Relaxed structures from a DFT study of interstitial Fe in SiO2 (P3221)

They can include metastable forms and reference structures, such as a clean host or a free molecule. Learned potentials proposed many of the starting structures, and made any amorphous part.

A periodic cell (FeO96Si48, charge +2, net moment 4 μB), relaxed in HSE06:
145
Lattice="-12.2981 4.2602 0 -2.4596 -12.7805 0 7.3788 4.2602 10.8321" pbc="T T T"
Si -8.521 -6.274 0.016
Si -3.614 -6.26 0
Si -10.962 -1.993 0.031
Si -6.1 -2.009 0.016
Si -6.108 -10.501 0.081
Si -8.477 2.162 0.107
O -4.595 -10.274 0.576
O -11.988 -6.124 0.577
O -2.142 -6.014 0.6
O -4.641 -1.703 0.63
O -11.99 2.549 0.577
O -7.064 -6.046 0.653
O -9.51 -1.759 0.675
O -7.053 2.338 0.801
O -2.176 -11.099 1.064
O -2.201 -2.353 1.074
O -9.527 -6.796 1.167
O -4.597 -6.751 1.178
O -11.982 -2.455 1.188
O -7.061 -2.518 1.204
O -9.578 1.689 1.17
O -4.562 1.837 1.324
Si -3.61 -10.793 1.748
Si -10.987 -6.554 1.79
Si -6.055 -6.516 1.816
Si -1.163 -6.511 1.781
Si -8.514 -2.254 1.841
Si -3.644 -2.193 1.791
Si -11.033 2 1.78
Si -6.022 1.993 1.989
O -1.647 -7.923 2.386
O -4.153 -3.58 2.428
O 0.657 -3.621 2.375
O -1.701 0.612 2.364
O -11.523 -7.911 2.461
O -6.569 -7.888 2.483
O -9.041 -3.618 2.513
O -6.443 0.615 2.705
O -3.503 -9.685 2.903
O -10.923 -5.403 2.919
O -1.183 -5.393 2.946
O 1.352 -1.146 2.935
O -5.99 -5.385 2.968
O -8.427 -1.11 2.973
O -3.548 -1.119 2.983
O -6.013 3.193 3.069
Si -2.582 -8.534 3.547
Si -10.028 -4.259 3.608
Si -5.053 -4.241 3.59
Si -0.252 -4.234 3.557
Si -2.593 0.032 3.579
Si -10.018 4.249 3.606
Si -7.471 -8.481 3.676
Si -7.523 -0.018 3.722
O -3.518 -7.372 4.155
O -11.013 -3.138 4.22
O -1.154 -3.077 4.209
O 1.328 1.128 4.226
O -3.518 1.177 4.221
O -6.019 -3.165 4.32
O -8.479 1.132 4.307
O -8.303 -7.293 4.387
O -1.688 -9.144 4.74
O -4.09 -4.862 4.728
O 0.685 -4.866 4.707
O -1.626 -0.558 4.725
O -9.129 -4.85 4.831
O -9.099 3.634 4.778
O -4.073 3.667 4.819
O -6.741 -0.719 4.962
Si -3.594 -6.27 5.316
Si 1.193 -6.245 5.333
Si -1.148 -1.953 5.367
Si 1.272 2.249 5.384
Si -8.557 2.274 5.444
Si -3.592 2.253 5.417
Si -8.576 -6.195 5.509
Si -6.148 -2.099 5.508
O -9.618 -1.701 5.926
O 0.309 -1.788 6.023
O 2.744 2.48 6.004
O -2.193 -6.059 6.062
O -7.094 2.537 6.068
O -2.151 2.471 6.082
O -4.752 -1.881 6.247
O -4.684 -6.794 6.405
O -7.215 -5.809 6.385
O -2.173 -2.409 6.523
O -4.632 1.729 6.532
O 0.284 -6.733 6.571
O 2.758 -2.484 6.622
O 0.309 1.771 6.583
O -7.123 6.048 6.641
O -7.23 -2.669 6.653
Si -8.701 -2.117 7.135
Si -6.021 -6.579 7.208
Si -1.179 -6.522 7.225
Si 1.28 -2.264 7.221
Si -6.072 2 7.19
Si -1.142 1.995 7.24
Si 3.677 1.976 7.205
Si -3.565 -2.237 7.274
O -6.608 0.626 7.837
O -1.655 -7.906 7.887
O 3.062 -7.775 7.876
O 0.771 -3.654 7.861
O -1.641 0.621 7.911
O 3.18 0.608 7.861
O -4.089 4.872 7.888
O -3.897 -3.663 7.979
O 3.747 -5.31 8.296
Fe -7.428 -4.286 8.28
O -5.782 -5.417 8.392
O -1.122 -5.391 8.371
O -3.524 -1.12 8.421
O 1.31 -1.147 8.387
O -5.957 3.097 8.369
O -1.095 3.141 8.377
O 3.702 3.126 8.363
Si 2.122 -8.526 9.038
Si -0.171 -4.264 9.018
Si -7.54 0.016 8.988
Si 2.258 -0.022 9.033
Si -5.034 4.215 9.037
Si -0.146 4.255 9.035
Si -4.779 -4.305 9.125
Si -2.577 0.014 9.071
O -5.971 -3.277 9.617
O 3.847 -3.151 9.705
O -1.09 -3.119 9.671
O -3.526 1.145 9.708
O 1.353 1.13 9.696
O -5.979 5.367 9.655
O -1.062 5.423 9.676
O 1.27 -7.47 9.838
O 5.856 3.614 9.878
O -6.598 -0.76 10.045
O 0.745 -4.924 10.175
O -1.666 -0.623 10.236
O 3.225 -0.643 10.163
O -4.09 3.646 10.198
O 0.746 3.628 10.215
O -3.988 -4.903 10.348
Si -6.065 -2.071 10.782
Si 6.242 2.253 10.774

A periodic cell (FeO96Si48, charge -2, net moment 2 μB), relaxed in HSE06:
145
Lattice="-12.2981 4.2602 0 -2.4596 -12.7805 0 7.3788 4.2602 10.8321" pbc="T T T"
Si -6.026 -10.431 0.04
Si -1.192 -2.056 0
Si -10.982 -2.027 0
Si -8.53 2.255 0.018
O -7.055 -6.244 0.448
O -4.547 -10.117 0.594
O -2.152 -6.053 0.616
O -11.952 -6.036 0.617
O -12.029 2.46 0.618
O -9.537 -1.759 0.654
O -4.603 -1.726 0.664
O -7.103 2.468 0.733
O -2.123 -11.031 1.059
O -7.067 -2.444 1.126
O -9.583 1.727 1.128
O -9.504 -6.801 1.204
O -4.607 -6.762 1.178
O -11.99 -2.469 1.176
O -2.186 -2.527 1.173
O -4.579 1.893 1.215
Si -3.568 -10.741 1.715
Si -6.111 -6.53 1.712
Si -10.966 -6.496 1.803
Si -1.154 -6.495 1.806
Si -8.504 -2.219 1.802
Si -3.621 -2.237 1.847
Si -11.022 2.017 1.798
Si -6.043 2.047 1.864
O -1.78 0.672 2.18
O -1.633 -7.885 2.453
O -11.485 -7.836 2.509
O -6.571 -7.838 2.525
O -8.99 -3.598 2.47
O -4.187 -3.603 2.476
O 0.723 -3.556 2.537
O -6.233 -5.227 2.639
O -6.489 0.661 2.557
O -3.438 -9.702 2.942
O -10.902 -5.324 2.905
O -1.132 -5.341 2.92
O -8.421 -1.074 2.931
O 1.413 -1.069 2.878
O -3.497 -1.114 2.981
O -6.013 3.194 2.997
Si -5.279 -4.244 3.485
Si -2.417 -0.018 3.512
Si -2.575 -8.511 3.609
Si -9.967 -4.212 3.594
Si -10.001 4.296 3.615
Si -7.493 -8.499 3.669
Si -0.272 -4.183 3.655
Si -7.488 0.02 3.654
O -6.195 -3.077 4.112
O -3.511 -7.392 4.241
O -10.886 -3.048 4.203
O -1.144 -0.66 4.223
O -3.301 1.143 4.223
O -1.266 -3.14 4.33
O -8.458 1.153 4.263
O 1.367 1.166 4.27
O -8.418 -7.383 4.368
O -4.588 -5.088 4.629
O -1.644 -9.127 4.771
O -9.098 -4.883 4.772
O 0.657 -4.873 4.788
O -6.629 -0.637 4.846
O -9.095 3.641 4.775
O -4.096 3.576 4.764
Si 1.197 -6.253 5.411
Si -3.69 -6.24 5.414
Si -6.191 -2.101 5.404
Si -1.339 -1.837 5.439
Si -3.574 2.184 5.403
Si -8.607 2.257 5.43
Si 1.279 2.273 5.437
Si -8.559 -6.223 5.479
O -2.681 -1.01 5.973
O -4.814 -2.111 6.149
O -9.694 -1.673 6.13
O 0.174 -1.683 6.106
O -7.17 2.514 6.108
O 2.733 2.493 6.089
O -7.148 -5.92 6.163
O -2.22 2.486 6.206
O -4.754 -6.965 6.448
Fe -2.321 -4.809 6.352
O -4.701 1.67 6.445
O 0.211 -6.903 6.489
O -7.302 -2.609 6.456
O 2.637 -2.505 6.535
O 0.27 1.79 6.594
O -7.12 6.073 6.631
O -1.957 -2.978 6.686
Si -3.412 -2.15 7.024
Si -6.076 -6.522 7.215
Si -1.225 -6.479 7.19
Si -8.663 -2.27 7.21
Si 1.18 -2.245 7.203
Si -6.1 1.956 7.175
Si -1.161 1.995 7.307
Si 3.716 2.016 7.265
O -1.744 -7.936 7.763
O -3.92 -3.647 7.843
O -6.638 0.586 7.82
O 3.095 -7.899 7.859
O 0.719 -3.636 7.881
O 3.234 0.609 7.878
O -4.219 4.924 7.891
O -1.59 0.625 8.009
O 3.839 -5.453 8.394
O -5.835 -5.411 8.351
O -3.513 -1.197 8.382
O 1.35 -1.147 8.387
O -5.959 3.045 8.358
O 3.732 3.12 8.445
O -1.085 3.107 8.469
O -0.848 -5.692 8.619
Si -4.897 -4.236 8.95
Si -2.606 -0.067 9.046
Si -7.523 -0.04 9.009
Si 2.297 -0.028 9.029
Si -5.088 4.219 9.031
Si -0.121 4.279 9.001
Si 2.24 -8.529 9.067
Si -0.137 -4.331 9.059
O -5.89 -3.119 9.586
O -1.212 -3.281 9.66
O 3.844 -3.17 9.679
O -3.54 1.074 9.719
O 1.408 1.136 9.695
O -6.068 5.292 9.723
O -1.039 5.408 9.689
O 1.399 -7.373 9.795
O -6.535 -0.634 10.133
O 5.694 3.565 10.133
O 0.859 3.671 10.143
O -4.079 -4.87 10.211
O 0.881 -4.771 10.239
O -1.694 -0.717 10.214
O 3.241 -0.669 10.169
O -4.115 3.6 10.157
Si -1.194 -2.13 10.781
Si -6.005 -2.024 10.753
Si 3.766 -2.04 10.826
Si 1.341 2.295 10.815

A periodic cell (FeO96Si48, charge -1, net moment 3 μB), relaxed in HSE06:
145
Lattice="-12.2981 4.2602 0 -2.4596 -12.7805 0 7.3788 4.2602 10.8321" pbc="T T T"
Si -8.504 -6.374 0.028
Si -10.984 -1.996 0.005
Si -6.12 -2.024 0.022
Si -8.514 2.279 0.008
Si -6.113 -10.477 0.059
O -2.192 -6.135 0.452
Fe -11.742 -4.859 0.513
O -7.014 -6.108 0.6
O -12.007 2.546 0.634
O -9.559 -1.766 0.699
O -4.673 -1.769 0.667
O -7.081 2.518 0.685
O -4.729 -10.153 0.784
O -2.265 -10.959 1.039
O -12.024 -2.512 1.139
O -2.186 -2.385 1.1
O -9.554 1.789 1.135
O -9.377 -7.007 1.207
O -4.586 -6.828 1.168
O -7.122 -2.553 1.17
O -4.661 1.805 1.209
Si -1.242 -6.532 1.683
Si -3.643 -10.74 1.815
Si -6.042 -6.56 1.803
Si -10.883 -6.527 1.778
Si -3.626 -2.232 1.794
Si -11.001 2.039 1.789
Si -8.561 -2.301 1.851
Si -6.101 2.053 1.867
O -11.545 -7.958 2.297
O -11.511 0.635 2.391
O -1.702 0.639 2.429
O -6.549 -7.907 2.523
O -1.747 -7.804 2.512
O -9.108 -3.667 2.501
O -4.086 -3.625 2.456
O -6.623 0.665 2.486
O -1.223 -5.276 2.699
O -5.969 -5.386 2.911
O -3.506 -9.696 3.035
O -8.449 -1.151 2.968
O -3.573 -1.118 2.955
O 1.37 -1.145 2.984
O -6.014 3.165 3.033
O -10.549 -5.823 3.254
Si -0.22 -4.283 3.461
Si -9.938 4.279 3.53
Si -5.041 -4.264 3.592
Si -7.542 -0.001 3.626
Si -2.624 0.013 3.59
Si -7.503 -8.502 3.682
Si -2.616 -8.517 3.656
Si -9.951 -4.412 3.677
O -11.156 -3.421 4.13
O -1.088 -3.137 4.181
O 1.444 1.151 4.235
O -3.607 -7.451 4.35
O -5.978 -3.134 4.251
O -8.496 1.107 4.292
O -3.562 1.126 4.269
O -8.354 -7.327 4.362
O 0.634 -5.097 4.553
O -6.571 -0.624 4.748
O -1.683 -0.633 4.727
O -8.968 3.659 4.675
O -1.635 -9.127 4.782
O -4.125 -4.912 4.75
O -4.14 3.601 4.838
O -8.944 -4.77 4.899
Si 1.173 -6.468 5.192
Si -1.169 -2.025 5.343
Si -3.629 -6.274 5.449
Si -6.094 -2.011 5.408
Si -8.525 2.292 5.389
Si 1.339 2.257 5.397
Si -8.484 -6.195 5.497
Si -3.647 2.205 5.463
O -9.582 -2.062 5.584
O -2.147 -6.054 6.034
O 0.272 -1.775 5.998
O -4.655 -1.771 6.083
O -2.195 2.412 6.123
O -7.078 2.468 6.072
O 2.764 2.506 6.094
O -7.046 -5.944 6.173
O 0.3 -6.818 6.505
O -7.162 -2.462 6.526
O -2.181 -2.543 6.481
O 0.305 1.755 6.537
O 2.737 -2.353 6.554
O -4.656 1.673 6.604
O -7.059 6.069 6.626
O -4.596 -6.688 6.668
Si -8.7 -2.151 6.929
Si -1.132 -6.544 7.186
Si -3.598 -2.271 7.19
Si 1.274 -2.205 7.179
Si -1.122 1.979 7.241
Si -6.046 -6.446 7.325
Si -6.109 1.944 7.256
Si 3.777 2.049 7.256
O 3.407 -4.917 7.515
O 3.094 -7.657 7.819
O -4.092 -3.649 7.846
O 0.797 -3.593 7.832
O -1.644 -7.898 7.889
O -6.666 0.6 7.937
O 3.265 0.677 7.928
O -4.106 4.934 7.927
O -1.55 0.608 7.966
O -1.028 -5.405 8.313
O -3.446 -1.131 8.315
O 1.3 -1.055 8.307
O -5.98 3.123 8.356
O -1.062 3.14 8.36
O 3.843 3.206 8.377
O -5.98 -5.331 8.486
Si 4.376 -4.365 8.705
Si 2.318 -8.415 8.999
Si -0.128 -4.25 8.975
Si 2.279 0.006 9.014
Si -5.07 4.262 9.029
Si -0.137 4.268 9.036
Si -4.994 -4.187 9.077
Si -2.532 -0.047 9.064
O 4.523 -5.797 9.44
O 3.623 -3.231 9.578
O -1.08 -3.12 9.595
O -3.469 1.118 9.7
O 1.351 1.133 9.689
O -6.008 5.386 9.694
O -1.061 5.406 9.689
O 1.376 -7.383 9.789
O -5.754 -2.986 9.762
O 5.801 3.683 10.048
O 3.166 -0.715 10.146
O -4.027 -4.864 10.164
O 0.767 -4.871 10.162
O -4.13 3.623 10.179
O 0.752 3.619 10.213
O -1.67 -0.701 10.264
Si -6.547 -1.78 10.512
O -6.072 -0.266 10.594
Si 3.695 -2.119 10.737
Si 6.234 2.318 10.782

A periodic cell (FeO96Si48, charge +1, net moment 3 μB), relaxed in HSE06:
145
Lattice="-12.2981 4.2602 0 -2.4596 -12.7805 0 7.3788 4.2602 10.8321" pbc="T T T"
Si -6.125 -10.488 0.035
Si -3.622 -6.265 0.016
Si -1.234 -2.056 0.002
Si -10.994 -1.991 0.015
Si -8.484 2.194 0.038
O -4.608 -10.294 0.541
O -7.079 -6.029 0.635
O -2.167 -6.006 0.65
O -4.635 -1.747 0.649
O -12.079 2.526 0.622
O -11.977 -5.993 0.676
O -9.543 -1.75 0.663
O -7.063 2.366 0.744
O -2.165 -11.047 1.07
O -9.606 1.759 1.1
O -9.531 -6.78 1.159
O -4.629 -6.752 1.178
O -12.004 -2.493 1.165
O -7.086 -2.511 1.155
O -2.214 -2.523 1.173
O -4.572 1.844 1.283
Si -3.619 -10.78 1.725
Si -10.97 -6.528 1.827
Si -6.092 -6.522 1.81
Si -1.162 -6.515 1.803
Si -8.532 -2.255 1.813
Si -3.662 -2.253 1.831
Si -11.045 2.003 1.767
Si -6.041 1.985 1.927
O -1.704 0.621 2.346
O -11.522 -7.908 2.441
O -1.674 -7.91 2.422
O 0.732 -3.64 2.398
O -6.624 -7.896 2.459
O -9.05 -3.628 2.471
O -4.198 -3.621 2.472
O -6.479 0.592 2.598
O -3.541 -9.668 2.885
O 1.353 -1.146 2.923
O -10.881 -5.427 2.997
O -6.04 -5.409 2.977
O -1.109 -5.407 2.974
O -8.439 -1.126 2.959
O -3.545 -1.132 2.979
O -6.04 3.15 3.041
Si -2.617 -8.537 3.567
Si -9.977 -4.256 3.628
Si -5.109 -4.274 3.629
Si -0.17 -4.255 3.588
Si -2.587 0.025 3.559
Si -10.011 4.244 3.587
Si -7.529 -8.498 3.651
Si -7.516 -0.021 3.672
O -3.553 -7.4 4.217
O -10.946 -3.131 4.25
O -1.086 -3.102 4.233
O 1.325 1.116 4.205
O -3.507 1.165 4.22
O -8.429 -7.347 4.329
O -6.051 -3.159 4.308
O -8.464 1.138 4.26
O -1.704 -9.17 4.734
O 0.779 -4.874 4.737
O -1.592 -0.567 4.68
O -4.154 -4.903 4.765
O -9.043 -4.843 4.811
O -9.094 3.627 4.759
O -4.112 3.656 4.788
O -6.68 -0.677 4.885
Si -3.612 -6.286 5.378
Si 1.271 -6.257 5.389
Si -1.109 -1.944 5.355
Si 1.275 2.228 5.369
Si -8.543 2.263 5.413
Si -3.603 2.257 5.401
Si -8.529 -6.217 5.469
Si -6.134 -2.063 5.482
O -2.166 -6.038 6.033
O -9.572 -1.769 6.046
O 0.345 -1.751 6.011
O 2.751 2.439 5.977
O -7.085 2.53 6.044
O -4.686 -1.819 6.132
O -2.16 2.49 6.067
O -7.086 -5.953 6.153
O -4.611 -6.793 6.547
O -2.133 -2.368 6.52
O -4.631 1.731 6.527
O 0.29 -6.743 6.572
O -7.153 -2.595 6.634
O 2.775 -2.504 6.591
O 0.301 1.747 6.559
O -7.085 6.095 6.636
Si -6.027 -6.51 7.229
Si -1.17 -6.511 7.209
Si 1.307 -2.258 7.203
Si -8.606 -2.232 7.231
Si -3.562 -2.206 7.211
Si -6.073 2.006 7.184
Si -1.147 1.993 7.216
Si 3.708 1.984 7.184
O 0.765 -3.634 7.844
O -6.621 0.642 7.839
O -1.667 -7.894 7.86
O -3.908 -3.638 7.878
O -1.659 0.62 7.878
O 3.235 0.606 7.854
O -4.112 4.949 7.942
O 3.098 -7.846 7.962
O -5.96 3.123 8.342
O 3.646 3.138 8.329
O -1.112 -5.382 8.36
O 3.796 -5.367 8.367
O -5.821 -5.346 8.381
O -3.545 -1.109 8.387
O 1.358 -1.145 8.369
O -1.072 3.118 8.368
Si 2.06 -8.527 9.042
Fe -7.514 -4.264 9.041
Si -4.785 -4.264 9.041
Si -0.174 -4.243 9.005
Si -7.527 0.01 9.006
Si -2.599 0.022 9.041
Si 2.301 -0.017 9.018
Si -0.133 4.247 9.015
Si -5.067 4.254 9.04
O -1.102 -3.099 9.649
O -5.825 -3.175 9.685
O 3.851 -3.149 9.716
O 1.381 1.128 9.672
O -3.535 1.166 9.674
O -6.059 5.358 9.677
O -1.066 5.385 9.671
O 1.184 -7.409 9.752
O -6.547 -0.675 10.093
O 5.565 3.574 10.118
O -3.934 -4.891 10.223
O 0.741 -4.873 10.179
O -1.689 -0.612 10.211
O 3.239 -0.642 10.17
O 0.79 3.627 10.179
O -4.146 3.651 10.211
Si -6.017 -1.994 10.823
Si -1.158 -1.999 10.83
Si 1.294 2.245 10.829

A periodic cell (FeO96Si48, charge +1, net moment 3 μB), relaxed in HSE06:
145
Lattice="-12.2981 4.2602 0 -2.4596 -12.7805 0 7.3788 4.2602 10.8321" pbc="T T T"
O -4.623 -10.304 0.577
O -7.075 -6.026 0.608
O -2.24 -5.881 0.598
O -4.627 -1.772 0.616
O -12.009 2.508 0.626
O -7.078 2.472 0.624
O -11.989 -6.161 0.688
O -9.597 -1.758 0.705
O -2.176 -11.075 1.122
O -9.478 -6.908 1.076
O -4.631 -6.762 1.129
O -7.1 -2.472 1.111
O -2.166 -2.505 1.13
O -12.114 -2.403 1.129
O -4.616 1.745 1.122
O -9.549 1.758 1.127
Si -3.636 -10.787 1.75
Si -10.885 -6.716 1.779
Si -6.082 -6.518 1.783
Si -1.278 -6.315 1.778
Fe -12.227 -4.387 1.778
Si -3.619 -2.26 1.778
Si -8.524 -2.25 1.807
Si -10.999 2.004 1.775
Si -6.067 1.979 1.778
O -6.594 -7.896 2.431
O -1.707 -7.756 2.426
O -9.005 -3.658 2.436
O -4.134 -3.641 2.426
O -11.514 0.625 2.428
O -6.589 0.606 2.435
O -1.696 0.648 2.446
O -11.423 -8.031 2.481
O -3.524 -9.612 2.852
O -10.814 -5.484 2.87
O -6.013 -5.39 2.931
O 1.37 -1.151 2.95
O -3.538 -1.143 2.94
O -5.988 3.102 2.933
O -1.172 -5.266 2.96
O -8.449 -1.153 2.98
Si -7.521 -8.54 3.583
Si -2.641 -8.494 3.572
Si -9.919 -4.296 3.59
Si -5.077 -4.252 3.582
Si -0.141 -4.209 3.613
Si -7.513 0 3.609
Si -2.626 0.006 3.597
Si -9.981 4.212 3.627
O -8.477 -7.412 4.226
O -3.574 -7.371 4.217
O -10.91 -3.193 4.221
O -6.007 -3.107 4.222
O -3.576 1.132 4.243
O 1.417 1.158 4.193
O -1.053 -3.076 4.273
O -8.453 1.139 4.25
O -1.667 -9.14 4.678
O -4.156 -4.879 4.75
O 0.788 -4.939 4.704
O -9.03 -4.927 4.755
O -6.581 -0.613 4.773
O -1.677 -0.587 4.759
O -9.086 3.614 4.817
O -4.131 3.633 4.75
Si -8.531 -6.315 5.405
Si -3.627 -6.254 5.388
Si 1.308 -6.306 5.375
Si -6.068 -2.004 5.397
Si -1.142 -1.951 5.419
Si -8.528 2.234 5.431
Si -3.624 2.252 5.402
Si 1.303 2.265 5.365
O -7.08 -6.066 6.042
O -2.159 -6.028 6.002
O -9.543 -1.796 6.031
O -4.613 -1.775 6.043
O 0.328 -1.728 6.031
O -2.161 2.484 6.031
O 2.752 2.525 6.014
O -7.072 2.484 6.065
O -4.609 -6.782 6.548
O 0.287 -6.797 6.516
O -7.076 -2.514 6.548
O 0.287 1.767 6.513
O -7.102 5.985 6.544
O 2.774 -2.525 6.593
O -2.138 -2.446 6.585
O -4.609 1.769 6.581
Si -6.062 -6.549 7.194
Si -1.162 -6.534 7.166
Si -8.529 -2.276 7.194
Si 1.304 -2.268 7.194
Si -3.607 -2.246 7.209
Si -6.065 1.995 7.223
Si -1.158 1.997 7.194
Si 3.742 1.997 7.18
O -1.695 -7.908 7.808
O -9.05 -3.653 7.841
O 0.792 -3.669 7.796
O -4.099 -3.641 7.845
O 3.18 0.624 7.804
O -4.127 4.857 7.84
O -6.562 0.609 7.874
O -1.68 0.631 7.876
O -5.972 -5.426 8.346
O -1.082 -5.417 8.325
O 3.836 3.103 8.346
O 3.86 -5.418 8.358
O 1.325 -1.152 8.357
O -3.569 -1.124 8.375
O -6.005 3.112 8.387
O -1.079 3.11 8.357
Si 2.303 -8.531 8.992
Si -5.031 -4.294 8.984
Si -0.138 -4.282 8.959
Si -7.498 -0.03 9.015
Si -2.62 0.001 9.024
Si 2.253 0.01 8.969
Si -5.075 4.27 9.001
Si -0.146 4.26 8.987
O 1.354 -7.392 9.616
O -5.983 -3.168 9.634
O -1.053 -3.108 9.573
O 1.339 1.155 9.629
O -6.001 5.416 9.639
O -1.089 5.389 9.639
O 3.876 -3.156 9.685
O -3.556 1.131 9.71
O 0.774 -4.894 10.139
O 3.182 -0.631 10.115
O 0.8 3.659 10.146
O -4.108 -4.89 10.163
O -6.545 -0.673 10.169
O -1.719 -0.651 10.196
O 5.688 3.645 10.167
O -4.133 3.667 10.171
Si 1.29 -6.279 10.78
Si -6.086 -2.083 10.8
Si -1.124 -2.035 10.762
Si 3.708 -1.987 10.776
Si -3.629 2.297 10.816
Si 1.3 2.273 10.792
Si 6.214 2.267 10.807
Si -1.15 6.499 10.806

A periodic cell (FeO96Si48, net moment 4 μB), relaxed in HSE06:
145
Lattice="-12.2981 4.2602 0 -2.4596 -12.7805 0 7.3788 4.2602 10.8321" pbc="T T T"
Si -8.521 -6.255 0.007
Si -11 -1.986 0.015
Si -6.032 -2.043 0.009
Si -8.477 2.2 0.03
Si -1.314 -2.081 0.112
O -4.597 -10.246 0.62
O -2.147 -6.068 0.598
O -11.983 -5.992 0.644
O -9.544 -1.729 0.645
O -12.11 2.534 0.639
O -7.074 -6.024 0.666
O -4.607 -1.872 0.722
O -7.067 2.425 0.743
O -2.152 -11.034 1.119
O -7.094 -2.526 1.122
O -9.613 1.776 1.082
O -9.534 -6.76 1.157
O -4.612 -6.727 1.184
O -11.991 -2.494 1.181
O -4.569 1.772 1.18
O -2.154 -2.742 1.326
Si -3.61 -10.769 1.775
Si -10.979 -6.502 1.811
Si -6.074 -6.531 1.825
Si -1.164 -6.516 1.792
Si -8.529 -2.251 1.785
Si -11.053 2.03 1.755
Si -3.611 -2.341 1.896
Si -6.006 1.964 1.864
O -11.515 -7.887 2.427
O -6.573 -7.929 2.448
O -9.06 -3.624 2.432
O 0.728 -3.614 2.385
O -1.68 0.644 2.425
O -1.66 -7.895 2.454
O -6.489 0.575 2.514
O -4.18 -3.677 2.578
O -3.509 -9.663 2.944
O -1.153 -5.369 2.921
O -8.427 -1.131 2.938
O 1.368 -1.122 2.918
O -10.911 -5.388 2.97
O -6.043 -5.447 3.019
O -3.501 -1.163 2.997
O -5.959 3.093 3.016
Si -0.214 -4.221 3.542
Si -7.486 -8.532 3.633
Si -2.589 -8.527 3.61
Si -9.969 -4.245 3.61
Si -7.496 -0.018 3.626
Si -2.585 0.015 3.597
Si -9.988 4.261 3.583
Si -5.132 -4.31 3.697
O -1.122 -3.074 4.212
O -8.428 1.148 4.224
O 1.386 1.144 4.231
O -8.405 -7.382 4.278
O -3.533 -7.396 4.262
O -6.077 -3.175 4.33
O -10.892 -3.102 4.262
O -3.528 1.136 4.268
O -9.009 -4.883 4.736
O 0.725 -4.844 4.68
O -1.603 -0.558 4.743
O -9.059 3.626 4.735
O -1.663 -9.148 4.772
O -6.616 -0.651 4.816
O -4.086 3.643 4.797
O -4.215 -4.934 4.869
Si -3.622 -6.31 5.448
Si -8.513 -6.248 5.421
Si 1.303 -6.179 5.355
Si -1.122 -1.956 5.371
Si -3.598 2.247 5.435
Si 1.327 2.25 5.405
Si -8.521 2.259 5.39
Si -6.139 -2.038 5.468
O -9.533 -1.513 5.909
O 0.338 -1.779 6.016
O -7.071 2.519 6.039
O 2.778 2.489 6.045
O -7.061 -5.993 6.1
O -2.182 -6.035 6.095
O -4.683 -1.809 6.119
O -2.152 2.485 6.096
O 0.312 -6.654 6.531
O -2.142 -2.405 6.533
O -4.615 -6.856 6.606
O -7.183 -2.51 6.604
O 2.782 -2.506 6.555
O 0.319 1.736 6.555
O -4.626 1.756 6.579
O -7.063 6.036 6.567
Si -8.69 -2.177 7.119
Si -6.055 -6.536 7.23
Si -1.122 -6.494 7.225
Si 1.326 -2.264 7.196
Si -3.576 -2.208 7.209
Si -6.087 2.011 7.21
Si -1.115 1.996 7.23
Si 3.78 2.02 7.226
O 2.796 -7.75 7.53
O -6.639 0.64 7.848
O 3.268 0.611 7.833
O -1.59 -7.889 7.88
O -3.963 -3.624 7.882
O 0.799 -3.631 7.861
O -1.638 0.63 7.898
O -4.174 4.947 7.955
O 3.76 -5.387 8.343
O 1.391 -1.136 8.345
O -5.871 -5.35 8.364
O -1.08 -5.374 8.385
O -3.534 -1.101 8.377
O -6.011 3.129 8.37
O -0.999 3.121 8.377
O 3.832 3.104 8.396
Si 2.355 -8.521 9.025
Fe -7.616 -4.273 9.031
Si -4.84 -4.271 9.033
Si -0.129 -4.247 9.03
Si -7.569 -0.021 8.988
Si -2.59 0.023 9.046
Si 2.341 -0.008 8.993
Si -0.05 4.242 9.033
Si -5.125 4.27 9.072
O 1.381 -7.355 9.65
O -5.876 -3.195 9.701
O 3.807 -3.176 9.699
O -1.065 -3.096 9.665
O 1.411 1.12 9.661
O -3.534 1.158 9.684
O -6.091 5.373 9.73
O -1.005 5.362 9.693
O -6.588 -0.695 10.086
O 3.264 -0.654 10.148
O -3.958 -4.907 10.186
O 0.78 -4.867 10.203
O -1.676 -0.614 10.209
O -4.174 3.643 10.211
O 0.875 3.617 10.195
O 5.245 3.484 10.52
Si 1.324 -6.263 10.813
Si -6.044 -2.001 10.828
Si 3.759 -2.023 10.824
